Relaxed structures from a DFT study of N on C's site next to a vacancy of C in C (Fd-3m)

They can include metastable forms and reference structures, such as a clean host or a free molecule. Learned potentials proposed many of the starting structures, and made any amorphous part.

A periodic cell (C254N, charge +1), relaxed in r2SCAN:
255
Lattice="-7.1195 7.1195 7.1195 7.1195 -7.1195 7.1195 7.1195 7.1195 -7.1195" pbc="T T T"
C 6.229 6.227 -6.226
C 7.116 5.34 -5.337
C 5.338 7.119 -5.337
C 6.227 4.45 -4.448
C 4.447 6.229 -4.448
C 3.558 3.559 -3.558
C 7.116 3.561 -3.559
C 5.337 5.34 -3.557
C 2.669 2.669 -2.668
C 6.229 2.671 -2.669
C 4.448 4.451 -2.668
C 8.007 4.452 -2.67
C 6.227 6.231 -2.667
C 4.447 8.009 -2.669
C 3.56 1.78 -1.778
C 7.121 1.782 -1.782
C 1.777 3.556 -1.779
C 5.338 3.562 -1.777
C 8.896 3.569 -1.778
C 3.556 5.34 -1.778
C 7.115 5.343 -1.775
C 5.337 7.122 -1.776
C 3.558 8.899 -1.781
C 2.672 0.889 -0.887
C 6.23 0.892 -0.891
C 0.896 2.665 -0.882
C 4.45 2.671 -0.889
C 8.012 2.668 -0.894
C 2.668 4.449 -0.889
C 6.228 4.453 -0.886
C 4.45 6.234 -0.885
C 2.667 8.01 -0.891
C 0.003 -0.004 0.007
C 3.56 0.002 0.001
C 7.122 0.003 -0.003
C 1.784 1.779 0.006
C 5.34 1.781 0
C 8.905 1.781 -0.005
C 0 3.556 -0.001
C 3.559 3.561 0.002
C 7.12 3.563 0
C 1.777 5.338 -0.001
C 5.337 5.345 0.007
C 3.549 7.118 -0.002
C 1.764 8.893 -0.014
C 2.668 -0.888 0.89
C 6.228 -0.889 0.889
C 9.788 -0.89 0.89
C 0.891 0.889 0.894
C 4.45 0.891 0.89
C 8.011 0.89 0.887
C 11.569 0.889 0.891
C -0.89 2.669 0.891
C 2.671 2.67 0.893
C 6.23 2.67 0.889
C 9.79 2.669 0.888
C 0.889 4.449 0.89
C 4.449 4.452 0.892
C 8.008 4.45 0.891
C 2.67 6.232 0.892
C 6.227 6.239 0.901
C 0.888 8.01 0.889
C 4.454 8.04 0.916
C 2.67 9.799 0.891
C 0.887 11.57 0.89
C 3.476 8.863 1.697
C 3.557 -1.771 1.778
C 10.677 -1.781 1.781
C 1.779 0.002 1.782
C 5.339 0.002 1.779
C 8.898 -0.001 1.778
C 0 1.78 1.782
C 3.56 1.781 1.782
C 7.12 1.78 1.778
C 10.679 1.779 1.779
C -1.78 3.559 1.779
C 1.78 3.561 1.781
C 5.34 3.561 1.781
C 8.899 3.559 1.78
C 0 5.34 1.778
C 3.561 5.342 1.782
C 7.119 5.341 1.784
C 1.776 7.118 1.771
C 5.335 7.134 1.805
C -0.003 8.899 1.779
C -1.782 10.678 1.782
C 1.77 10.681 1.778
C 9.786 -2.672 2.671
C 0.885 -0.886 2.669
C 4.447 -0.889 2.668
C 8.004 -0.894 2.672
C -0.892 0.891 2.671
C 2.669 0.891 2.672
C 6.229 0.889 2.669
C 9.787 0.888 2.67
C -2.67 2.669 2.67
C 0.89 2.671 2.671
C 4.449 2.67 2.671
C 8.009 2.669 2.669
C 6.229 4.449 2.671
C -0.889 4.451 2.67
C 2.671 4.452 2.671
C -2.67 6.229 2.669
C 0.893 6.234 2.672
C 4.452 6.233 2.674
C -0.891 8.009 2.669
C 2.694 8.04 2.676
C -2.671 9.788 2.671
C 0.888 9.791 2.668
C 3.476 -3.477 3.596
C 1.764 -1.765 3.566
C 5.333 -1.782 3.555
C 8.892 -1.787 3.559
C -0.004 0.003 3.563
C 3.558 0.002 3.56
C 7.116 -0.003 3.558
C 10.676 -0.002 3.56
C -1.781 1.78 3.561
C 1.778 1.781 3.562
C 5.338 1.779 3.56
C 8.898 1.778 3.559
C -3.559 3.558 3.559
C 0.001 3.562 3.56
C 3.559 3.561 3.561
C 7.119 3.558 3.56
C -1.779 5.34 3.559
C 1.786 5.345 3.559
C 5.342 5.337 3.564
C -3.559 7.119 3.56
C 0.002 7.122 3.558
C 3.583 7.134 3.557
C -1.781 8.9 3.56
C 1.781 8.905 3.554
C 4.454 -2.695 4.419
C 7.999 -2.68 4.449
C 2.667 -0.889 4.449
C 6.225 -0.895 4.447
C 8.006 0.888 4.449
C 6.227 2.669 4.449
C 9.788 2.668 4.449
C -2.67 4.45 4.449
C -0.889 6.231 4.449
C 2.679 6.239 4.449
C -2.67 8.01 4.449
C 0.894 8.012 4.447
C 2.694 9.784 4.419
C 9.785 -0.893 4.45
C 0.887 0.892 4.452
C 4.447 0.889 4.45
C -0.891 2.671 4.451
C 2.668 2.67 4.452
C 4.45 4.449 4.451
C 8.011 4.446 4.451
C 0.892 4.453 4.45
C -4.447 6.227 4.451
C 6.236 6.219 4.458
C 4.496 8.003 4.457
C 5.335 -3.584 5.325
C 3.549 -1.777 5.341
C 7.114 -1.787 5.336
C 1.775 0.003 5.344
C 5.337 -0.003 5.338
C 8.895 -0.004 5.337
C -0.004 1.782 5.343
C 3.557 1.78 5.342
C 7.115 1.777 5.337
C -1.781 3.561 5.338
C 1.779 3.563 5.342
C 5.338 3.558 5.341
C 8.898 3.558 5.338
C -3.559 5.34 5.338
C 0.003 5.343 5.337
C 3.563 5.341 5.341
C 7.122 5.333 5.344
C -5.334 7.115 5.344
C -1.778 7.123 5.337
C 1.786 7.123 5.336
C 3.583 8.902 5.325
C 7.135 -5.35 5.357
C 5.348 7.103 5.357
C 6.236 -6.237 6.241
C 4.452 -4.453 6.227
C 2.67 -2.671 6.227
C 6.227 -2.68 6.22
C 0.887 -0.888 6.233
C 4.45 -0.894 6.226
C 8.007 -0.893 6.228
C -0.894 0.893 6.235
C 2.665 0.89 6.233
C 6.227 0.888 6.228
C -2.673 2.672 6.229
C 0.885 2.668 6.234
C 4.447 2.669 6.231
C 8.004 2.671 6.226
C 6.229 4.446 6.232
C -4.451 4.45 6.228
C -0.892 4.452 6.229
C 2.669 4.45 6.23
C -6.228 6.227 6.233
C -2.672 6.234 6.226
C 0.892 6.231 6.228
C 4.453 6.222 6.237
C 2.679 8.01 6.22
C 5.342 -5.343 7.122
C 3.561 -3.562 7.118
C 1.777 -1.778 7.122
C 5.337 -1.787 7.114
C -0.005 0.004 7.127
C 3.556 -0.001 7.12
C 7.115 -0.004 7.116
C -1.787 1.786 7.122
C 1.773 1.781 7.127
C 5.337 1.778 7.119
C -3.563 3.562 7.111
C 0 3.569 7.118
C 3.558 3.559 7.121
C 7.116 3.558 7.12
C -5.34 5.339 7.121
C 1.781 5.341 7.118
C 5.339 5.334 7.125
C -1.775 5.354 7.105
C 3.563 7.119 7.119
C 4.449 -2.672 8.008
C 2.668 -0.89 8.01
C 6.228 -0.893 8.007
C 0.879 0.891 8.02
C 4.448 0.888 8.009
C -0.922 2.664 8.035
C 2.666 2.669 8.012
C 6.227 2.668 8.01
C -2.68 4.449 8.011
C 0.886 4.448 8.011
C 4.448 4.447 8.013
C -1.745 3.642 8.817
C 3.559 -1.781 8.899
C 1.777 -0.001 8.904
C 5.338 -0.002 8.898
C -0.016 1.783 8.924
C 3.558 1.779 8.9
C 1.776 3.558 8.902
C 0 5.342 8.891
C 2.671 -2.673 9.789
C 0.896 -0.897 9.794
C -0.884 0.883 9.838
C 2.669 0.889 9.791
C 0.886 2.666 9.793
C -4.45 4.449 9.781
C -0.922 4.424 9.796
C 1.784 -1.785 10.681
C 0.016 -0.017 10.69
C 1.781 1.776 10.683
C -0.016 3.535 10.677
N -1.705 1.703 10.756
C 0.899 0.882 11.577
C -0.884 2.622 11.576

A periodic cell (C254N, net moment 1 μB), relaxed in r2SCAN:
255
Lattice="-7.1195 7.1195 7.1195 7.1195 -7.1195 7.1195 7.1195 7.1195 -7.1195" pbc="T T T"
C 6.233 6.223 -6.22
C 7.121 5.336 -5.334
C 5.34 7.117 -5.337
C 6.23 4.447 -4.446
C 4.449 6.228 -4.449
C 6.229 8.009 -4.448
C 4.449 9.789 -4.45
C 7.119 3.559 -3.557
C 5.338 5.338 -3.558
C 3.559 7.119 -3.56
C 6.23 2.669 -2.668
C 9.792 2.675 -2.669
C 4.448 4.448 -2.669
C 8.004 4.455 -2.668
C 6.227 6.231 -2.668
C 4.449 8.009 -2.669
C 2.67 9.788 -2.669
C 3.558 1.778 -1.78
C 7.121 1.78 -1.78
C 5.338 3.559 -1.779
C 8.889 3.573 -1.779
C 3.557 5.337 -1.78
C 7.115 5.343 -1.778
C 5.338 7.12 -1.78
C 3.559 8.898 -1.78
C 1.782 10.676 -1.779
C 10.613 1.877 -1.716
C 2.668 0.889 -0.89
C 6.231 0.891 -0.89
C 4.448 2.668 -0.891
C 8.009 2.672 -0.889
C 11.564 2.67 -0.894
C 2.665 4.445 -0.891
C 6.227 4.451 -0.889
C 4.447 6.228 -0.89
C 2.669 8.008 -0.891
C 0.89 9.786 -0.889
C 0.009 -0.007 0.013
C 3.559 0 0
C 7.123 0.002 -0.002
C 1.776 1.776 0
C 5.339 1.78 0.001
C 8.898 1.783 0.004
C 12.451 1.765 -0.01
C 3.557 3.555 -0.003
C 7.117 3.561 0.003
C 1.776 5.336 -0.003
C 5.337 5.339 0
C 3.558 7.118 -0.002
C 7.116 7.12 0.002
C 1.779 8.898 -0.001
C 0.002 10.674 0.004
C 2.671 -0.89 0.892
C 6.231 -0.888 0.888
C 0.893 0.887 0.896
C 4.449 0.89 0.89
C 8.011 0.891 0.89
C 11.57 0.889 0.889
C 2.667 2.668 0.888
C 6.229 2.672 0.893
C 9.789 2.672 0.893
C 0.887 4.446 0.888
C 4.448 4.445 0.886
C 8.006 4.452 0.894
C 2.667 6.227 0.886
C 6.225 6.231 0.893
C 0.885 8.008 0.885
C 4.447 8.01 0.89
C -0.89 9.786 0.893
C 2.669 9.789 0.889
C 0.891 11.566 0.893
C 3.56 -1.778 1.78
C 7.12 -1.778 1.778
C 10.681 -1.781 1.779
C 1.782 -0.001 1.784
C 5.34 0.001 1.779
C 8.904 0.001 1.776
C -0.001 1.777 1.78
C 3.559 1.78 1.78
C 7.119 1.781 1.781
C 10.679 1.78 1.78
C 1.778 3.557 1.779
C 5.337 3.562 1.784
C 8.897 3.562 1.783
C -0.002 5.337 1.779
C 3.559 5.328 1.769
C 7.114 5.342 1.785
C -1.781 7.119 1.781
C 1.77 7.119 1.767
C 5.333 7.12 1.781
C 0 8.897 1.781
C 3.557 8.9 1.775
C -1.78 10.675 1.785
C 1.78 10.678 1.781
C 2.669 -2.668 2.671
C 6.227 -2.669 2.669
C 9.788 -2.67 2.67
C 0.89 -0.89 2.673
C 4.449 -0.889 2.67
C 8.011 -0.89 2.667
C 2.67 0.89 2.672
C 6.229 0.89 2.67
C 9.79 0.89 2.669
C 0.888 2.669 2.669
C 4.449 2.67 2.671
C 8.008 2.671 2.671
C -0.891 4.447 2.668
C 2.669 4.447 2.668
C 6.227 4.457 2.679
C -2.671 6.231 2.672
C 0.889 6.229 2.668
C 4.445 6.234 2.67
C 7.997 6.231 2.68
C -0.89 8.008 2.671
C 2.672 8.009 2.665
C 6.202 8.008 2.687
C -2.671 9.787 2.673
C 0.892 9.787 2.672
C 4.441 9.791 2.669
C 3.493 7.056 3.463
C 3.557 -3.555 3.56
C 7.117 -3.559 3.559
C 10.677 -3.561 3.561
C 1.779 -1.778 3.562
C 5.338 -1.779 3.56
C 8.898 -1.781 3.559
C -0.001 0 3.561
C 3.559 0.001 3.561
C 7.12 0 3.559
C -1.781 1.78 3.56
C 1.779 1.78 3.561
C 5.339 1.78 3.56
C 8.899 1.779 3.56
C -3.561 3.56 3.56
C -0.001 3.559 3.559
C 3.559 3.56 3.56
C 7.118 3.56 3.563
C -1.78 5.339 3.56
C 1.779 5.336 3.557
C 8.895 5.34 3.564
C 5.332 5.35 3.575
C -3.562 7.12 3.562
C 0.002 7.12 3.56
C 7.099 7.124 3.58
C -1.781 8.898 3.562
C 1.784 8.898 3.562
C 4.447 -2.669 4.45
C 8.005 -2.672 4.45
C 6.228 -0.89 4.449
C 9.787 -0.891 4.45
C 8.009 0.889 4.449
C -0.89 2.67 4.45
C -2.67 4.45 4.45
C 0.891 4.45 4.449
C -0.888 6.23 4.449
C 2.69 6.247 4.445
C 0.895 8.011 4.448
C 2.669 -0.889 4.451
C 0.889 0.891 4.451
C 4.449 0.89 4.451
C 2.67 2.671 4.45
C 6.229 2.669 4.451
C 8.012 4.445 4.454
C 4.451 4.451 4.451
C -4.452 6.23 4.451
C 6.225 6.228 4.49
C -2.671 8.009 4.451
C 5.333 -3.56 5.34
C 8.892 -3.566 5.338
C 3.558 -1.778 5.341
C 7.116 -1.781 5.339
C 1.778 0.001 5.341
C 5.338 0 5.34
C 8.898 -0.001 5.339
C 0 1.781 5.34
C 3.559 1.78 5.341
C 7.119 1.779 5.34
C -1.78 3.561 5.339
C 1.784 3.564 5.339
C 5.34 3.558 5.342
C -3.56 5.34 5.34
C 0.003 5.342 5.338
C 7.128 5.327 5.347
C 3.578 5.353 5.334
C -5.342 7.117 5.342
C -1.779 7.12 5.339
C 1.792 7.127 5.332
N 5.401 7.049 5.41
C 7.997 -4.46 6.229
C 2.667 -2.665 6.233
C 6.225 -2.672 6.228
C 0.887 -0.888 6.232
C 4.447 -0.889 6.231
C 8.006 -0.892 6.228
C -0.891 0.891 6.23
C 2.668 0.891 6.231
C 6.227 0.889 6.229
C -2.67 2.67 6.229
C 0.892 2.673 6.23
C 4.449 2.669 6.231
C -4.449 4.448 6.23
C 6.233 4.441 6.236
C -0.888 4.452 6.228
C 2.679 4.458 6.229
C -6.225 6.224 6.236
C -2.67 6.231 6.229
C 0.898 6.234 6.225
C 4.488 6.227 6.233
C 2.69 8.015 6.213
C 6.225 7.969 6.232
C 7.114 -3.565 7.117
C 3.559 -3.549 7.131
C 1.776 -1.777 7.123
C 5.337 -1.78 7.121
C 3.557 0.001 7.122
C 7.115 -0.001 7.117
C -1.781 1.78 7.119
C 1.778 1.781 7.121
C 5.338 1.779 7.121
C -3.56 3.56 7.118
C 0.001 3.562 7.118
C 3.561 3.561 7.121
C -5.337 5.337 7.123
C -1.779 5.343 7.117
C 1.785 5.343 7.116
C 5.345 5.326 7.134
C 3.578 7.125 7.107
C 6.227 -4.458 8.003
C 4.448 -2.666 8.014
C 2.665 -0.888 8.015
C 6.227 -0.891 8.009
C 0.886 0.89 8.012
C 4.448 0.89 8.011
C -0.893 2.671 8.009
C 2.668 2.67 8.01
C 4.452 4.443 8.016
C -2.671 4.454 8.005
C 0.891 4.452 8.008
C 2.679 6.231 8.001
C 5.337 -3.563 8.897
C 3.557 -1.777 8.904
C 1.772 0.002 8.906
C -0.003 1.781 8.899
C 3.557 1.779 8.901
C -1.782 3.57 8.889
C 1.778 3.56 8.899
C 2.667 -2.668 9.792
C 2.665 0.89 9.792
C 0.885 2.669 9.791
C -1.751 1.85 10.609
C 1.774 1.778 10.681
C 0.882 0.888 11.572
C -0.918 2.654 11.571
C 2.665 2.667 11.57
C -0.02 1.76 12.455

A periodic cell (C254N, charge -1, net moment 2 μB), relaxed in r2SCAN:
255
Lattice="-7.1195 7.1195 7.1195 7.1195 -7.1195 7.1195 7.1195 7.1195 -7.1195" pbc="T T T"
C 6.246 6.247 -6.221
C 7.138 5.354 -5.329
C 5.344 7.121 -5.341
C 4.452 6.23 -4.45
C 7.975 6.169 -4.389
C 3.558 3.559 -3.558
C 7.118 3.559 -3.558
C 10.676 3.562 -3.562
C 5.34 5.339 -3.559
C 8.893 5.341 -3.561
C 3.561 7.119 -3.561
C 6.227 2.669 -2.668
C 9.787 2.67 -2.67
C 4.448 4.449 -2.669
C 8.012 4.44 -2.66
C 2.669 6.23 -2.67
C 6.225 6.232 -2.666
C 4.454 8.008 -2.674
C 3.548 1.777 -1.768
C 7.116 1.778 -1.777
C 10.675 1.781 -1.782
C 5.335 3.557 -1.777
C 8.896 3.555 -1.774
C 3.558 5.338 -1.778
C 7.118 5.338 -1.779
C 1.78 7.12 -1.78
C 5.338 7.117 -1.779
C 3.562 8.899 -1.783
C 1.781 10.679 -1.78
C 2.651 0.882 -0.872
C 6.226 0.889 -0.888
C 9.787 0.89 -0.89
C 4.443 2.666 -0.885
C 8.008 2.666 -0.886
C 11.563 2.673 -0.893
C 2.666 4.448 -0.889
C 6.227 4.448 -0.888
C 9.787 4.45 -0.889
C 0.889 6.231 -0.89
C 4.447 6.229 -0.888
C 2.67 8.01 -0.891
C 0.89 9.792 -0.888
C 2.666 11.566 -0.893
C 0 0.044 0.001
C 3.544 -0.011 0.02
C 7.117 -0.001 0.001
C 10.678 0.001 0
C 1.735 1.779 0.001
C 5.332 1.775 0.005
C 8.897 1.778 0.002
C 12.45 1.786 -0.005
C 3.548 3.549 0.003
C 7.116 3.558 0.002
C 10.675 3.562 -0.001
C 1.778 5.339 0
C 5.335 5.336 0.001
C 8.897 5.34 0
C 0.001 7.121 0.002
C 3.558 7.119 0.001
C 7.119 7.118 -0.001
C 1.78 8.901 0.001
C 0.004 10.685 0.005
N 0.805 0.974 0.806
C 6.227 -0.89 0.891
C 9.789 -0.889 0.89
C 4.44 0.885 0.895
C 8.008 0.889 0.891
C 11.568 0.892 0.889
C 2.651 2.652 0.898
C 6.226 2.669 0.892
C 9.787 2.67 0.891
C 0.887 4.45 0.889
C 4.444 4.444 0.892
C 8.007 4.45 0.891
C -0.891 6.231 0.891
C 2.668 6.229 0.89
C 6.227 6.228 0.89
C 0.89 8.01 0.891
C 4.449 8.009 0.889
C -0.89 9.792 0.892
C 2.669 9.791 0.891
C 0.894 11.578 0.895
C 0 1.779 1.737
C 7.118 -1.779 1.779
C 10.681 -1.778 1.78
C 5.334 -0.001 1.782
C 8.898 0 1.78
C 3.544 1.76 1.791
C 7.117 1.78 1.782
C 10.678 1.78 1.779
C 1.777 3.554 1.779
C 5.339 3.56 1.783
C 8.897 3.56 1.781
C -0.001 5.339 1.779
C 3.557 5.337 1.78
C 7.119 5.34 1.781
C -1.782 7.12 1.781
C 1.778 7.119 1.78
C 5.338 7.119 1.78
C -0.001 8.901 1.782
C 3.558 8.9 1.779
C -1.782 10.679 1.783
C 1.78 10.684 1.782
C 2.669 -2.667 2.67
C 6.229 -2.67 2.669
C 9.789 -2.669 2.67
C 4.445 -0.89 2.67
C 8.008 -0.889 2.669
C -0.873 0.882 2.653
C 2.729 0.923 2.73
C 6.227 0.89 2.671
C 9.789 0.89 2.67
C 0.897 2.652 2.653
C 4.452 2.673 2.668
C 8.008 2.671 2.672
C -0.891 4.448 2.668
C 2.668 4.447 2.67
C 6.229 4.452 2.671
C -2.672 6.23 2.671
C 0.889 6.229 2.67
C 4.448 6.229 2.67
C -0.892 8.01 2.672
C 2.668 8.009 2.669
C 6.228 8.009 2.669
C 0.889 9.791 2.671
C 4.448 9.789 2.669
C -0.894 11.566 2.668
C 0.019 -0.011 3.546
C -1.77 1.777 3.55
C 1.789 1.76 3.546
C 0.001 3.549 3.55
C 7.117 -3.557 3.557
C 5.336 -1.777 3.558
C 8.898 -1.778 3.558
C 3.557 0.005 3.558
C 7.118 0.001 3.56
C 5.339 1.78 3.562
C 8.899 1.78 3.559
C -3.56 3.559 3.559
C 3.559 3.558 3.561
C 7.119 3.563 3.563
C -1.78 5.338 3.559
C 1.779 5.337 3.559
C 5.339 5.34 3.561
C -3.563 7.119 3.563
C -0.001 7.119 3.559
C 3.556 7.12 3.558
C -1.784 8.899 3.564
C 1.777 8.9 3.56
C 5.336 8.9 3.557
C 4.446 -2.668 4.448
C 8.008 -2.666 4.446
C 2.669 -0.89 4.447
C 6.229 -0.888 4.45
C 0.894 0.885 4.441
C -0.887 2.666 4.445
C 9.789 2.669 4.448
C -2.67 4.449 4.449
C 0.89 4.444 4.445
C -0.89 6.229 4.448
C 2.668 6.229 4.449
C 4.444 8.01 4.446
C 9.785 -4.45 4.452
C 4.458 0.886 4.46
C 8.009 0.891 4.45
C 2.666 2.673 4.453
C 6.23 2.672 4.452
C 4.449 4.45 4.451
C 8.01 4.454 4.455
C -4.451 6.23 4.453
C 6.228 6.232 4.452
C -2.676 8.008 4.455
C 0.888 8.009 4.45
C 5.335 -3.556 5.337
C 8.894 -3.554 5.334
C 3.556 -1.777 5.338
C 7.117 -1.777 5.338
C 1.78 -0.001 5.336
C 5.344 0.002 5.345
C 0.004 1.775 5.334
C 3.56 1.78 5.34
C 7.12 1.782 5.342
C -1.779 3.557 5.337
C 1.781 3.56 5.341
C 5.341 3.563 5.342
C -3.561 5.339 5.341
C -0.001 5.336 5.337
C 3.56 5.34 5.341
C -5.342 7.121 5.346
C -1.78 7.117 5.339
C 1.778 7.119 5.34
C 5.332 7.123 5.334
C 7.121 5.35 5.351
C 8.003 -4.436 6.216
C 6.225 -2.665 6.227
C 0.889 -0.89 6.229
C 4.448 -0.888 6.23
C -0.89 0.889 6.228
C 2.669 0.89 6.229
C 6.232 0.891 6.233
C -2.669 2.669 6.228
C 0.89 2.669 6.228
C 4.45 2.672 6.231
C -0.89 4.448 6.228
C 2.669 4.452 6.231
C 6.233 4.455 6.234
C -6.223 6.247 6.248
C -2.668 6.232 6.227
C 0.889 6.228 6.229
C 4.45 6.232 6.23
C 6.214 8.015 6.216
C 7.112 -3.551 7.114
C 5.336 -1.776 7.119
C 3.558 0.001 7.119
C -1.779 1.778 7.118
C 1.78 1.78 7.118
C 5.34 1.782 7.122
C -3.559 3.559 7.12
C 0.001 3.558 7.118
C 3.562 3.563 7.12
C -1.781 5.338 7.12
C 1.779 5.34 7.12
C -5.33 5.354 7.14
C 5.35 5.35 7.123
C 6.214 -4.436 8.004
C 4.444 -2.666 8.009
C 2.668 -0.889 8.01
C 0.89 0.889 8.009
C 4.449 0.891 8.01
C -0.888 2.666 8.009
C 2.67 2.671 8.01
C -2.662 4.44 8.014
C 0.889 4.45 8.009
C 4.454 4.454 8.011
C -4.391 6.169 7.976
C 5.332 -3.554 8.896
C 3.556 -1.778 8.9
C 1.778 0 8.9
C 0.001 1.778 8.898
C 3.558 1.78 8.901
C -1.776 3.555 8.897
C 1.78 3.56 8.899
C -3.563 5.341 8.895
C 4.45 -4.45 9.787
C 2.668 -2.669 9.791
C 0.889 -0.889 9.79
C 2.668 0.89 9.79
C 0.889 2.67 9.789
C 4.447 2.669 9.79
C 1.779 -1.778 10.682
C -0.001 0.001 10.68
C 1.778 1.78 10.68
C 0.887 0.892 11.569
C -0.894 2.673 11.564
C -0.007 1.786 12.451
